Relaxed point defects in IrO3 (R-3c)

Each is one defect in a periodic cell, named by the atoms that it adds and removes. Nearby atoms may have rearranged, and its site needn't be the most stable one. Unless it was free, the lattice is the bulk crystal's, which may come from another functional.

One interstitial Li atom (Ir16LiO48), relaxed in r2SCAN with the lattice free:
65
Lattice="4.8254 8.3579 0 4.8254 -8.3579 0 0 5.5719 -8.5328" pbc="T T T"
O 5.569 -1.382 -7.465
O 3.252 0.049 -7.465
O 5.649 1.341 -7.465
O 3.15 2.789 -7.463
O 7.95 2.799 -7.482
O 5.638 4.231 -7.462
O 0.856 4.254 -7.482
O 3.253 5.541 -7.462
O 8.072 5.518 -7.463
O 5.579 6.951 -7.462
O 3.247 8.416 -7.463
O 5.663 9.67 -7.482
Li 4.823 11.146 -6.855
Ir 4.823 0.003 -6.385
Ir 2.451 4.205 -6.391
Ir 7.195 4.204 -6.391
Ir 4.824 8.314 -6.391
O 3.987 -1.34 -5.326
O 6.404 -0.05 -5.326
O 4.079 1.398 -5.326
O 6.399 2.847 -5.33
O 1.56 2.857 -5.338
O 3.999 4.137 -5.317
O 8.808 4.107 -5.338
O 1.673 5.573 -5.33
O 6.48 5.58 -5.317
O 3.99 7.007 -5.317
O 6.397 8.303 -5.33
O 4.101 9.759 -5.338
Ir 2.411 -1.391 -4.252
Ir 7.236 -1.39 -4.252
Ir 4.823 2.788 -4.252
Ir 4.823 -5.569 -4.215
O 5.579 -4.179 -3.183
O 3.244 -2.735 -3.192
O 5.653 -1.435 -3.197
O 3.163 0.003 -3.197
O 7.984 0.004 -3.192
O 0.824 1.439 -3.183
O 5.654 1.44 -3.197
O 3.242 2.74 -3.192
O 8.067 2.748 -3.183
O 5.567 4.181 -3.189
O 3.244 5.627 -3.189
O 5.658 6.916 -3.189
Ir 4.823 -2.778 -2.132
Ir 2.416 1.393 -2.132
Ir 7.231 1.392 -2.132
Ir 4.823 5.574 -2.124
O 4.002 -4.128 -1.069
O 6.401 -2.837 -1.063
O 4.071 -1.389 -1.067
O 6.404 0.047 -1.067
O 1.575 0.056 -1.063
O 3.994 1.349 -1.067
O 8.81 1.357 -1.069
O 1.657 2.779 -1.069
O 6.494 2.789 -1.063
O 3.977 4.233 -1.068
O 6.408 5.513 -1.068
O 4.084 6.978 -1.068
Ir 4.82 -8.325 -0.012
Ir 2.438 -4.188 -0.012
Ir 7.212 -4.194 -0.012
Ir 4.823 0.003 -0.011
